Relaxed point defects in Mg3As2O8 (R-3m)

Each is one defect in a periodic cell, named by the atoms that it adds and removes. Nearby atoms may have rearranged, and its site needn't be the most stable one. Unless it was free, the lattice is the bulk crystal's, which may come from another functional.

One O vacancy (As12Mg18O47, charge +2), loosely relaxed in r2SCAN:
77
Lattice="-2.9896 1.726 -8.9258 -5.9791 -6.9041 -4.4629 -8.9687 5.1781 0" pbc="T T T"
As -14.917 -1.688 -12.774
O -8.847 -3.304 -12.386
O -11.917 -3.426 -12.288
O -16.314 -0.874 -12.255
O -13.507 -0.86 -12.299
Mg -11.976 -1.729 -11.131
Mg -13.406 0.834 -11.108
Mg -10.473 0.875 -11.131
Mg -16.381 0.797 -10.963
Mg -14.861 3.427 -10.955
O -10.332 -2.564 -10.115
O -8.926 -0.132 -10.117
O -5.955 0.021 -10.08
O -13.49 -2.554 -10.017
O -7.548 -2.551 -10.026
O -14.879 -0.135 -9.996
O -11.906 -0.033 -9.957
O -13.301 2.593 -9.996
O -10.514 2.599 -10.018
As -8.957 -1.736 -9.577
As -11.904 3.435 -9.529
As -5.935 0.044 -8.339
As -11.948 -0.011 -8.205
O -7.606 -4.372 -7.872
O -6 -1.589 -7.875
O -7.325 0.895 -7.885
O -9.006 -1.708 -7.821
O -13.364 0.81 -7.778
O -4.521 0.815 -7.839
O -11.916 3.438 -7.787
O -8.932 3.598 -7.798
O -11.907 -1.611 -7.636
O -10.543 0.756 -7.635
Mg -10.446 -2.784 -6.867
Mg -8.795 0.08 -6.867
Mg -6.052 -5.177 -6.799
Mg -7.497 -2.579 -6.762
Mg -4.525 -2.528 -6.801
Mg -4.486 2.543 -6.718
Mg -10.428 2.606 -6.675
Mg -7.449 2.623 -6.687
Mg -11.925 5.164 -6.715
O -7.565 -5.976 -5.617
O -8.982 -3.555 -5.644
O -11.925 -3.434 -5.6
O -6.021 -3.431 -5.635
O -7.396 -0.806 -5.647
O -4.592 -0.821 -5.617
O -13.423 -0.749 -5.564
O -5.986 1.612 -5.612
O -12.039 1.659 -5.566
O -8.971 1.685 -5.598
O -2.997 1.691 -5.618
O -10.34 4.357 -5.571
As -8.971 -5.175 -5.11
As -5.99 -0.004 -5.111
As -8.929 5.139 -5.066
As -12.754 0.468 -4.661
As -6.106 -3.388 -3.891
As -3.006 1.66 -3.877
As -8.991 1.679 -3.847
O -4.554 -2.786 -3.465
O -7.472 -2.593 -3.366
O -5.984 -0.055 -3.363
O -9.002 0.042 -3.376
O -2.968 0.049 -3.379
O -4.438 2.439 -3.423
O -10.394 2.481 -3.327
O -7.586 2.481 -3.332
O -8.936 5.146 -3.324
O -11.993 0.021 -3.214
Mg -4.446 -0.844 -2.259
Mg -10.436 4.29 -2.251
Mg -5.997 1.682 -2.225
Mg -7.472 4.274 -2.211
O -4.389 0.92 -1.152
O -8.944 3.323 -1.105

One O vacancy (As12Mg18O47, charge +1, atomic moments summing to 0.8 μB), loosely relaxed in r2SCAN:
77
Lattice="-2.9896 1.726 -8.9258 -5.9791 -6.9041 -4.4629 -8.9687 5.1781 0" pbc="T T T"
As -14.92 -1.693 -12.788
O -11.939 -3.43 -12.277
O -16.324 -0.891 -12.273
O -13.51 -0.871 -12.314
O -8.998 -3.324 -12.244
Mg -11.962 -1.718 -11.146
Mg -13.433 0.849 -11.14
Mg -10.475 0.858 -11.147
Mg -5.936 -1.746 -11.039
Mg -16.406 0.832 -11.04
O -5.947 0.007 -10.07
O -13.501 -2.54 -10.034
O -10.378 -2.544 -10.025
O -7.566 -2.539 -10.011
O -14.909 -0.126 -10.023
O -8.967 -0.1 -10.024
O -11.933 -0.017 -9.985
O -13.326 2.616 -10.025
O -10.533 2.603 -10.036
As -8.975 -1.726 -9.549
As -11.925 3.44 -9.548
As -5.919 0.026 -8.331
As -11.938 -0.015 -8.23
O -7.305 0.886 -7.877
O -7.586 -4.382 -7.843
O -8.983 -1.72 -7.785
O -5.98 -1.6 -7.845
O -13.356 0.805 -7.799
O -4.517 0.816 -7.825
O -11.924 3.445 -7.806
O -8.938 3.591 -7.81
O -11.886 -1.624 -7.688
O -10.519 0.745 -7.688
Mg -10.441 -2.788 -6.876
Mg -8.788 0.076 -6.876
Mg -6.021 -5.194 -6.764
Mg -4.494 -2.548 -6.764
Mg -7.481 -2.587 -6.722
Mg -10.439 2.588 -6.687
Mg -7.45 2.626 -6.69
Mg -4.486 2.57 -6.69
Mg -11.923 5.167 -6.718
O -7.567 -5.986 -5.605
O -8.985 -3.562 -5.634
O -11.919 -3.448 -5.615
O -6.016 -3.434 -5.602
O -13.376 -0.841 -5.643
O -7.389 -0.797 -5.636
O -4.581 -0.814 -5.605
O -11.941 1.648 -5.642
O -5.981 1.615 -5.604
O -8.955 1.687 -5.615
O -2.981 1.691 -5.607
O -10.346 4.354 -5.587
As -5.981 -0.003 -5.097
As -8.942 5.153 -5.084
As -12.755 0.459 -4.749
As -8.989 1.683 -3.863
As -2.984 1.658 -3.868
As -6.038 -3.422 -3.837
O -8.994 0.049 -3.391
O -5.992 -0.031 -3.352
O -2.968 0.047 -3.364
O -4.422 2.428 -3.414
O -7.433 -2.615 -3.343
O -4.614 -2.634 -3.317
O -11.959 -0.001 -3.251
O -10.384 2.498 -3.348
O -7.584 2.49 -3.346
O -8.947 5.149 -3.343
Mg -10.439 4.287 -2.255
Mg -4.472 -0.856 -2.228
Mg -6.002 1.684 -2.227
Mg -7.462 4.291 -2.224
O -4.391 0.917 -1.143
O -8.946 3.33 -1.123
As -2.991 1.725 -0.634

One As vacancy (As11Mg18O48, charge -5), loosely relaxed in r2SCAN:
77
Lattice="-2.9896 1.726 -8.9258 -5.9791 -6.9041 -4.4629 -8.9687 5.1781 0" pbc="T T T"
O -11.913 -3.439 -12.321
O -8.962 -3.351 -12.34
O -13.502 -0.93 -12.264
Mg -10.343 -4.299 -11.262
Mg -11.895 -1.702 -11.194
Mg -13.452 0.863 -11.16
Mg -6.042 -1.75 -11.124
O -10.385 -2.532 -10.12
O -13.403 2.656 -10.054
O -13.459 -2.575 -10.031
O -7.592 -2.516 -10.016
O -14.888 -0.177 -10.021
O -8.976 -0.1 -9.977
O -12.028 -0.045 -10.04
O -6.025 -0.012 -9.997
O -10.605 2.753 -9.944
As -9.019 -1.702 -9.565
As -12.025 3.511 -9.526
Mg -7.538 -4.378 -9.429
As -11.948 -0.006 -8.33
As -8.901 5.119 -8.328
As -5.943 0.038 -8.223
O -9.081 -1.796 -7.859
O -4.505 0.863 -7.925
O -10.321 5.877 -7.909
O -11.987 -1.637 -7.807
O -5.892 -1.581 -7.77
O -13.294 0.843 -7.781
O -10.53 0.789 -7.809
O -7.359 0.843 -7.757
O -11.977 3.498 -7.777
O -8.857 3.518 -7.764
O -7.221 -4.18 -7.661
Mg -10.478 -2.845 -6.917
Mg -10.436 2.58 -6.781
Mg -11.859 5.29 -6.767
Mg -5.94 -5.101 -6.673
Mg -7.474 -2.589 -6.698
Mg -9.009 -0.077 -6.722
Mg -4.471 -2.334 -6.475
Mg -7.249 2.47 -6.538
O -7.729 -0.999 -5.735
O -9.057 -3.597 -5.624
O -13.388 -0.789 -5.583
O -10.623 -0.843 -5.611
O -4.329 -0.598 -5.563
O -11.931 1.636 -5.584
O -3.129 1.649 -5.565
O -5.695 1.696 -5.591
O -8.97 1.761 -5.601
O -10.291 4.326 -5.593
O -5.869 -3.382 -5.534
As -11.969 0.006 -5.062
As -8.893 5.108 -5.066
As -4.483 0.863 -4.467
Mg -7.406 -0.798 -3.969
As -9.044 1.796 -3.864
As -5.928 -3.475 -3.828
O -7.355 -2.66 -3.377
O -11.888 0.045 -3.352
O -5.836 0.081 -3.366
O -9.025 0.177 -3.371
O -4.64 2.32 -3.367
O -10.457 2.575 -3.361
O -4.563 -2.645 -3.273
O -3.277 0.034 -3.339
O -7.646 2.579 -3.334
O -8.968 5.143 -3.328
Mg -1.72 -0.744 -2.392
Mg -6.082 1.616 -2.161
Mg -4.606 -0.88 -2.129
Mg -7.503 4.325 -2.147
O -1.611 0.884 -1.173
O -9.081 3.386 -1.165
O -5.961 3.407 -1.151
O -4.463 0.864 -1.006
As -3.025 1.689 -0.706

One As vacancy (As11Mg18O48, charge -4, atomic moments summing to 0.9 μB), relaxed in r2SCAN:
77
Lattice="-2.9896 1.726 -8.9258 -5.9791 -6.9041 -4.4629 -8.9687 5.1781 0" pbc="T T T"
O -8.958 -3.347 -12.352
O -11.911 -3.438 -12.32
O -13.491 -0.932 -12.271
Mg -10.329 -4.283 -11.276
Mg -11.893 -1.691 -11.183
Mg -13.453 0.863 -11.159
Mg -6.044 -1.76 -11.135
O -10.385 -2.542 -10.116
O -13.46 -2.58 -10.034
O -7.594 -2.517 -10.014
O -14.883 -0.183 -10.018
O -8.98 -0.105 -9.966
O -12.029 -0.037 -10.038
O -6.026 -0.014 -9.999
O -13.414 2.659 -10.048
O -10.615 2.738 -9.947
As -9.022 -1.708 -9.557
Mg -7.532 -4.384 -9.454
As -12.029 3.504 -9.528
As -11.952 0.001 -8.33
As -8.897 5.127 -8.328
As -5.947 0.035 -8.233
O -4.519 0.861 -7.894
O -10.312 5.892 -7.909
O -9.075 -1.801 -7.849
O -11.994 -1.631 -7.812
O -10.533 0.79 -7.806
O -13.297 0.858 -7.775
O -11.976 3.502 -7.777
O -8.855 3.519 -7.777
O -7.226 -4.188 -7.671
O -5.893 -1.574 -7.744
O -7.348 0.846 -7.74
Mg -10.494 -2.787 -6.876
Mg -10.433 2.579 -6.786
Mg -11.839 5.291 -6.785
Mg -5.934 -5.109 -6.67
Mg -7.474 -2.589 -6.696
Mg -9.014 -0.07 -6.723
Mg -7.286 2.503 -6.566
Mg -4.455 -2.392 -6.517
O -7.723 -0.99 -5.719
O -9.055 -3.604 -5.649
O -10.619 -0.857 -5.618
O -13.384 -0.789 -5.586
O -11.922 1.632 -5.581
O -3.148 1.637 -5.557
O -5.699 1.696 -5.562
O -8.967 1.765 -5.603
O -10.297 4.329 -5.597
O -5.873 -3.377 -5.543
O -4.334 -0.601 -5.541
As -11.965 -0.001 -5.062
As -8.893 5.102 -5.064
As -4.482 0.864 -4.464
Mg -7.415 -0.793 -3.938
As -9.045 1.803 -3.866
As -5.926 -3.47 -3.835
O -7.354 -2.659 -3.378
O -11.887 0.038 -3.355
O -3.272 0.029 -3.368
O -5.819 0.091 -3.374
O -9.032 0.183 -3.375
O -4.636 2.327 -3.389
O -10.457 2.581 -3.359
O -4.564 -2.635 -3.277
O -7.641 2.575 -3.333
O -8.971 5.139 -3.327
Mg -1.683 -0.776 -2.364
Mg -4.619 -0.896 -2.115
Mg -6.099 1.614 -2.143
Mg -7.505 4.326 -2.144
O -1.621 0.879 -1.189
O -9.083 3.385 -1.154
O -5.962 3.403 -1.153
O -4.45 0.865 -1.036
As -3.022 1.692 -0.698

One interstitial O atom (As12Mg18O49, charge -2), relaxed in r2SCAN:
79
Lattice="-2.9896 1.726 -8.9258 -5.9791 -6.9041 -4.4629 -8.9687 5.1781 0" pbc="T T T"
O -9.002 -3.367 -12.394
O -11.948 -3.379 -12.253
O -13.565 -0.915 -12.261
Mg -10.459 -4.3 -11.198
Mg -7.522 -4.321 -11.202
Mg -11.889 -1.712 -11.146
Mg -6.024 -1.735 -11.139
Mg -13.474 0.854 -11.136
O -7.612 -2.63 -10.208
O -10.294 -2.501 -10.171
O -9.053 -0.094 -10.17
O -5.954 0.017 -10.102
O -13.355 2.615 -10.063
O -10.574 2.621 -10.059
O -13.541 -2.5 -10.011
O -14.971 -0.107 -10.035
O -11.985 -0.008 -10.044
As -8.884 -1.685 -9.487
As -11.972 3.428 -9.52
O -7.574 -1.01 -8.393
As -11.967 -0.038 -8.292
As -6.053 -0.046 -8.31
As -8.985 5.159 -8.271
O -7.584 -4.343 -7.841
O -9.413 -1.913 -7.821
O -12.076 -1.646 -7.788
O -13.339 0.819 -7.773
O -10.549 0.773 -7.821
O -4.596 0.841 -7.82
O -11.839 3.425 -7.785
O -8.938 3.548 -7.77
O -10.391 5.98 -7.798
O -5.501 -1.589 -7.73
O -7.203 1.14 -7.739
Mg -8.81 -0.027 -6.995
Mg -7.39 -2.472 -6.946
Mg -3.066 0.006 -6.752
Mg -6.011 -5.142 -6.682
Mg -10.407 2.543 -6.698
Mg -10.529 -2.66 -6.569
Mg -13.35 2.582 -6.556
Mg -7.408 2.652 -6.578
O -7.31 -0.769 -5.677
O -8.992 -3.581 -5.591
O -5.991 -3.418 -5.624
O -13.379 -0.806 -5.565
O -10.572 -0.845 -5.575
O -11.899 1.6 -5.554
O -8.942 1.696 -5.594
O -3 1.713 -5.601
O -10.367 4.353 -5.583
O -4.486 -0.767 -5.467
O -5.915 1.679 -5.489
As -11.95 -0.029 -5.073
As -5.932 0.033 -5.094
As -8.987 5.183 -5.061
As -6.025 -3.446 -3.868
As -8.988 1.691 -3.854
As -3.018 1.738 -3.853
O -4.597 -2.65 -3.396
O -7.435 -2.605 -3.441
O -8.988 0.07 -3.355
O -11.961 -0.021 -3.33
O -6.01 -0.006 -3.345
O -2.975 0.122 -3.336
O -10.38 2.515 -3.347
O -7.598 2.523 -3.335
O -4.445 2.473 -3.327
O -9.002 5.188 -3.312
Mg -7.492 -0.882 -2.261
Mg -4.505 -0.88 -2.23
Mg -1.52 -0.859 -2.205
Mg -6.004 1.689 -2.233
Mg -7.522 4.302 -2.205
O -4.416 0.913 -1.123
O -1.605 0.925 -1.133
O -8.985 3.324 -1.101
O -6.043 3.41 -1.092
As -3.012 1.719 -0.606

One interstitial O atom (As12Mg18O49, charge -1, atomic moments summing to 0.9 μB), loosely relaxed in r2SCAN:
79
Lattice="-2.9896 1.726 -8.9258 -5.9791 -6.9041 -4.4629 -8.9687 5.1781 0" pbc="T T T"
O -9.019 -3.366 -12.396
O -11.966 -3.4 -12.252
O -13.559 -0.924 -12.264
Mg -10.46 -4.267 -11.158
Mg -5.995 -1.741 -11.156
Mg -16.473 0.829 -11.226
Mg -13.454 0.839 -11.168
Mg -11.908 -1.724 -11.118
Mg -10.445 0.838 -11.121
O -7.612 -2.641 -10.273
O -10.282 -2.506 -10.094
O -8.931 -0.116 -10.062
O -5.988 0.043 -10.105
O -13.325 2.588 -10.123
O -10.564 2.628 -10.054
O -13.546 -2.525 -10.021
O -14.961 -0.111 -10.045
O -11.964 -0.011 -10.04
As -8.841 -1.731 -9.482
As -11.977 3.422 -9.526
O -7.253 -1.37 -8.284
As -11.972 -0.018 -8.291
As -6.038 0.024 -8.336
As -8.98 5.161 -8.287
O -5.246 -1.492 -7.973
O -7.618 -4.323 -7.833
O -9.314 -1.742 -7.775
O -12.062 -1.634 -7.794
O -13.357 0.831 -7.788
O -10.572 0.804 -7.806
O -4.646 0.938 -7.813
O -7.352 0.997 -7.773
O -11.837 3.429 -7.787
O -8.945 3.548 -7.788
O -10.391 5.979 -7.82
Mg -8.937 0.005 -6.782
Mg -3.068 0.019 -6.776
Mg -6.01 -5.138 -6.715
Mg -10.57 -2.627 -6.662
Mg -7.602 -2.589 -6.676
Mg -10.422 2.578 -6.68
Mg -13.371 2.564 -6.575
Mg -7.446 2.623 -6.638
O -7.329 -0.794 -5.655
O -7.595 -5.955 -5.62
O -9.035 -3.558 -5.575
O -6.016 -3.406 -5.627
O -13.383 -0.794 -5.579
O -10.568 -0.835 -5.586
O -11.917 1.608 -5.556
O -8.957 1.71 -5.582
O -3.008 1.713 -5.612
O -10.377 4.366 -5.589
O -4.542 -0.777 -5.545
O -5.969 1.662 -5.517
As -11.956 -0.02 -5.082
As -5.96 0.027 -5.084
As -8.985 5.178 -5.073
As -6.007 -3.447 -3.858
As -3.026 1.734 -3.867
As -8.979 1.7 -3.835
O -7.407 -2.613 -3.379
O -4.586 -2.636 -3.411
O -8.95 0.068 -3.376
O -2.999 0.117 -3.359
O -10.382 2.524 -3.352
O -11.954 -0.027 -3.345
O -5.997 -0.008 -3.335
O -7.594 2.538 -3.324
O -4.441 2.508 -3.347
O -9.004 5.192 -3.322
Mg -4.491 -0.868 -2.252
Mg -1.524 -0.855 -2.228
Mg -6.011 1.706 -2.228
Mg -7.537 4.309 -2.195
O -4.415 0.92 -1.124
O -9.013 3.325 -1.09
O -6.034 3.428 -1.109
As -3.018 1.726 -0.607

One interstitial As atom (As13Mg18O48, charge +5), loosely relaxed in r2SCAN:
79
Lattice="-2.9896 1.726 -8.9258 -5.9791 -6.9041 -4.4629 -8.9687 5.1781 0" pbc="T T T"
As -14.895 -1.681 -12.788
O -8.881 -3.286 -12.267
O -16.298 -0.869 -12.284
O -13.508 -0.88 -12.259
O -11.947 -3.428 -12.216
Mg -13.455 0.841 -11.154
Mg -10.462 -4.293 -11.128
Mg -7.475 -4.316 -11.142
Mg -11.961 -1.728 -11.136
Mg -10.466 0.846 -11.128
Mg -6.005 -1.79 -10.81
O -11.972 -0.025 -10.064
O -13.32 2.616 -10.051
O -10.494 2.607 -10.061
O -10.411 -2.574 -10.022
O -7.62 -2.586 -9.995
O -15.036 -0.166 -10.013
O -9.002 -0.165 -10.023
O -5.997 0.01 -9.944
As -11.901 3.42 -9.608
As -9.024 -1.772 -9.494
As -11.972 -0.068 -8.326
As -6.036 0.033 -8.21
O -11.94 3.441 -7.873
O -7.576 -4.473 -7.807
O -11.971 -1.67 -7.796
O -8.985 -1.748 -7.755
O -6.02 -1.601 -7.772
O -13.377 0.741 -7.821
O -10.593 0.755 -7.795
O -7.444 0.846 -7.76
O -4.615 0.835 -7.768
O -8.939 3.616 -7.796
Mg -13.496 2.535 -7.004
Mg -10.391 2.547 -7.007
Mg -11.934 5.241 -7.005
Mg -5.979 -5.178 -6.678
Mg -13.435 -2.575 -6.69
Mg -10.463 -2.585 -6.672
Mg -7.492 -2.601 -6.665
Mg -8.983 -0.009 -6.693
Mg -7.473 2.606 -6.692
O -8.954 -3.506 -5.559
O -11.943 -3.429 -5.601
O -5.884 -3.402 -5.612
O -2.986 1.618 -5.614
O -9.049 1.773 -5.623
O -7.549 -5.918 -5.532
O -4.339 -0.947 -5.523
O -7.292 -0.835 -5.534
O -13.349 -0.704 -5.547
O -10.567 -0.706 -5.534
O -5.913 1.56 -5.53
O -11.957 1.895 -5.526
O -10.61 4.23 -5.528
O -7.665 4.328 -5.535
As -8.953 -5.109 -5.029
As -11.959 0.037 -4.995
As -5.945 -0.018 -4.981
As -9.004 5.164 -4.996
As -2.99 -1.727 -4.439
As -5.947 -3.438 -3.894
As -8.997 1.742 -3.909
As -2.988 1.692 -3.896
O -7.286 -2.602 -3.358
O -4.337 -2.507 -3.361
O -2.989 -0.17 -3.364
O -9.031 0.164 -3.363
O -4.38 2.435 -3.359
O -7.65 2.561 -3.359
O -10.605 2.671 -3.368
O -5.896 -0.048 -3.268
O -11.961 0.107 -3.277
O -9.064 5.128 -3.278
Mg -5.965 1.737 -2.202
Mg -4.558 -0.82 -1.878
Mg -1.452 -0.81 -1.885
O -4.355 0.975 -1.098
O -8.926 3.327 -1.121

One interstitial As atom (As13Mg18O48, charge +4, atomic moments summing to 0.9 μB), loosely relaxed in r2SCAN:
79
Lattice="-2.9896 1.726 -8.9258 -5.9791 -6.9041 -4.4629 -8.9687 5.1781 0" pbc="T T T"
As -14.9 -1.691 -12.788
O -8.913 -3.314 -12.261
O -16.301 -0.875 -12.282
O -13.511 -0.89 -12.261
O -11.95 -3.433 -12.217
Mg -13.452 0.84 -11.163
Mg -10.464 -4.293 -11.117
Mg -7.474 -4.316 -11.141
Mg -11.959 -1.726 -11.139
Mg -10.469 0.846 -11.142
Mg -6 -1.799 -10.842
O -11.967 -0.019 -10.063
O -10.499 2.609 -10.05
O -10.406 -2.563 -10.019
O -7.616 -2.578 -9.998
O -9.004 -0.151 -10.015
O -15.004 -0.138 -10.02
O -5.995 0.009 -9.968
O -13.323 2.612 -10.034
As -11.905 3.421 -9.591
As -9.017 -1.761 -9.494
As -11.965 -0.059 -8.324
As -6.033 0.031 -8.228
O -7.567 -4.432 -7.798
O -11.965 -1.664 -7.799
O -8.981 -1.742 -7.755
O -6.024 -1.602 -7.786
O -13.372 0.746 -7.818
O -10.578 0.757 -7.8
O -7.438 0.843 -7.768
O -4.615 0.84 -7.783
O -11.942 3.443 -7.85
O -8.934 3.603 -7.802
Mg -13.506 2.535 -6.974
Mg -10.387 2.545 -6.975
Mg -11.938 5.25 -6.974
Mg -5.978 -5.178 -6.677
Mg -13.433 -2.578 -6.7
Mg -10.463 -2.589 -6.676
Mg -7.493 -2.599 -6.654
Mg -8.981 -0.012 -6.675
Mg -7.469 2.606 -6.675
O -8.961 -3.515 -5.555
O -11.946 -3.435 -5.6
O -5.901 -3.412 -5.596
O -4.441 -0.888 -5.559
O -13.358 -0.746 -5.556
O -2.985 1.64 -5.597
O -11.959 1.779 -5.561
O -9.036 1.765 -5.604
O -10.51 4.291 -5.564
O -7.554 -5.925 -5.536
O -7.328 -0.823 -5.541
O -10.565 -0.747 -5.542
O -5.941 1.583 -5.539
O -7.628 4.345 -5.541
As -8.96 -5.119 -5.029
As -11.962 0.015 -5.023
As -5.964 -0.007 -5.008
As -8.985 5.177 -5.023
As -2.99 -1.726 -4.444
As -5.963 -3.451 -3.869
As -8.984 1.734 -3.881
As -2.983 1.712 -3.869
O -7.32 -2.619 -3.35
O -9.007 0.144 -3.352
O -4.438 -2.565 -3.326
O -2.989 -0.053 -3.33
O -5.913 -0.038 -3.286
O -11.962 0.086 -3.295
O -7.62 2.549 -3.349
O -4.381 2.472 -3.349
O -10.508 2.615 -3.332
O -9.046 5.139 -3.295
Mg -5.966 1.739 -2.216
Mg -4.562 -0.818 -1.914
Mg -1.441 -0.809 -1.917
O -4.369 0.97 -1.091
O -8.924 3.329 -1.106

One interstitial As atom (As13Mg18O48, charge +2, atomic moments summing to 0.7 μB), loosely relaxed in r2SCAN:
79
Lattice="-2.9896 1.726 -8.9258 -5.9791 -6.9041 -4.4629 -8.9687 5.1781 0" pbc="T T T"
As -14.921 -1.712 -12.771
O -8.982 -3.378 -12.262
O -16.32 -0.898 -12.259
O -13.528 -0.908 -12.253
O -11.961 -3.444 -12.232
Mg -13.438 0.85 -11.169
Mg -10.479 -4.3 -11.111
Mg -7.475 -4.315 -11.14
Mg -11.959 -1.726 -11.14
Mg -10.463 0.84 -11.148
Mg -5.993 -1.783 -10.949
O -7.599 -2.557 -10.016
O -13.525 -2.534 -10.006
O -10.39 -2.542 -10.025
O -14.937 -0.076 -10.016
O -8.989 -0.123 -10.02
O -11.957 -0.007 -10.047
O -5.986 0.004 -9.996
O -13.336 2.618 -10.032
O -10.517 2.619 -10.038
As -11.923 3.43 -9.572
As -14.897 -1.687 -9.506
As -8.997 -1.739 -9.509
As -8.958 -5.113 -8.308
As -11.956 -0.029 -8.308
As -6.016 0.022 -8.248
O -10.378 -4.35 -7.809
O -7.545 -4.344 -7.796
O -8.978 -1.728 -7.77
O -11.954 -1.638 -7.793
O -6.014 -1.609 -7.79
O -13.361 0.775 -7.798
O -10.559 0.783 -7.797
O -7.421 0.833 -7.78
O -4.603 0.835 -7.79
O -11.952 3.448 -7.824
O -8.948 3.578 -7.795
Mg -13.498 2.555 -6.866
Mg -10.414 2.561 -6.868
Mg -11.951 5.233 -6.866
Mg -5.979 -5.177 -6.677
Mg -13.432 -2.595 -6.708
Mg -10.464 -2.589 -6.677
Mg -8.987 -0.01 -6.671
Mg -7.473 2.61 -6.67
Mg -7.495 -2.583 -6.647
O -7.564 -5.949 -5.553
O -8.975 -3.539 -5.56
O -11.951 -3.449 -5.584
O -5.958 -3.441 -5.587
O -13.381 -0.831 -5.557
O -4.581 -0.808 -5.571
O -11.963 1.616 -5.565
O -8.992 1.741 -5.594
O -2.987 1.701 -5.586
O -10.374 4.373 -5.56
O -10.549 -0.825 -5.545
O -7.404 -0.803 -5.549
O -5.995 1.634 -5.548
As -8.972 -5.148 -5.046
As -11.968 -0.061 -5.046
As -6.025 0.026 -5.037
As -11.947 3.448 -4.447
As -8.917 1.697 -3.858
As -6.031 -3.493 -3.845
O -4.583 -2.656 -3.324
O -7.403 -2.646 -3.346
O -11.962 0.026 -3.305
O -5.952 -0.017 -3.3
O -8.95 0.089 -3.345
O -2.979 0.12 -3.323
O -10.362 2.532 -3.326
O -7.541 2.527 -3.344
O -8.99 5.168 -3.301
Mg -5.958 1.735 -2.221
Mg -4.532 -0.836 -2.031
Mg -1.45 -0.823 -2.02
O -4.388 0.942 -1.094
O -8.934 3.335 -1.105

O in place of one Mg atom (As12Mg17O49, charge -2), loosely relaxed in r2SCAN:
78
Lattice="-2.9896 1.726 -8.9258 -5.9791 -6.9041 -4.4629 -8.9687 5.1781 0" pbc="T T T"
As -14.978 -1.686 -12.793
O -13.563 -0.879 -12.313
O -12.049 -3.384 -12.213
O -8.979 -3.321 -12.223
Mg -16.439 0.869 -11.198
Mg -11.945 -1.699 -11.144
Mg -13.44 0.873 -11.109
O -13.515 -2.517 -10.143
O -7.536 -2.547 -10.052
O -14.952 -0.112 -10.112
O -11.905 -0.001 -10.081
O -5.971 -0.023 -10.065
O -13.361 2.647 -10.057
O -10.554 2.621 -10.053
O -10.36 -2.553 -10.027
O -8.949 -0.116 -10.04
As -14.93 -1.735 -9.603
As -8.943 -1.746 -9.556
As -11.956 3.439 -9.544
As -11.897 0.024 -8.316
As -5.949 -0.022 -8.324
O -7.672 -4.33 -7.861
O -13.255 0.868 -7.904
O -8.933 -1.737 -7.81
O -11.92 -1.598 -7.816
O -5.963 -1.637 -7.82
O -4.554 0.747 -7.754
O -10.457 0.801 -7.827
O -7.339 0.829 -7.826
O -11.956 3.425 -7.8
O -8.973 3.588 -7.841
O -10.414 5.993 -7.819
Mg -4.49 2.582 -6.752
Mg -7.416 -2.711 -6.738
Mg -10.483 -2.55 -6.731
Mg -8.9 -0.008 -6.716
Mg -13.453 2.443 -6.701
Mg -10.441 2.586 -6.729
Mg -7.475 2.605 -6.658
Mg -11.96 5.141 -6.68
Mg -13.536 -2.362 -6.615
O -6.634 -6.041 -5.785
O -10.366 4.36 -5.657
O -9.016 -3.519 -5.573
O -11.985 -3.414 -5.612
O -10.411 -0.785 -5.585
O -7.365 -0.818 -5.605
O -4.549 -0.839 -5.561
O -11.862 1.639 -5.581
O -5.967 1.607 -5.589
O -8.947 1.737 -5.599
O -3.03 1.708 -5.62
O -5.968 -3.331 -5.541
O -13.172 -0.82 -5.46
As -11.822 0.02 -5.056
As -5.958 -0.025 -5.101
As -5.967 -3.444 -3.861
As -3.041 1.748 -3.864
As -8.964 1.756 -3.844
O -8.92 5.028 -3.484
O -10.373 2.555 -3.354
O -7.562 2.561 -3.364
O -7.381 -2.646 -3.313
O -4.564 -2.644 -3.306
O -11.872 0.039 -3.3
O -5.98 -0.001 -3.348
O -8.954 0.13 -3.345
O -3.026 0.135 -3.309
O -4.464 2.535 -3.338
Mg -7.457 -0.869 -2.255
Mg -6.058 1.773 -2.275
Mg -10.384 4.433 -2.302
Mg -4.478 -0.857 -2.225
Mg -11.933 1.745 -2.24
O -4.571 0.962 -1.092
O -8.964 3.32 -1.116
O -1.985 0.611 -0.775
As -3.206 1.804 -0.562
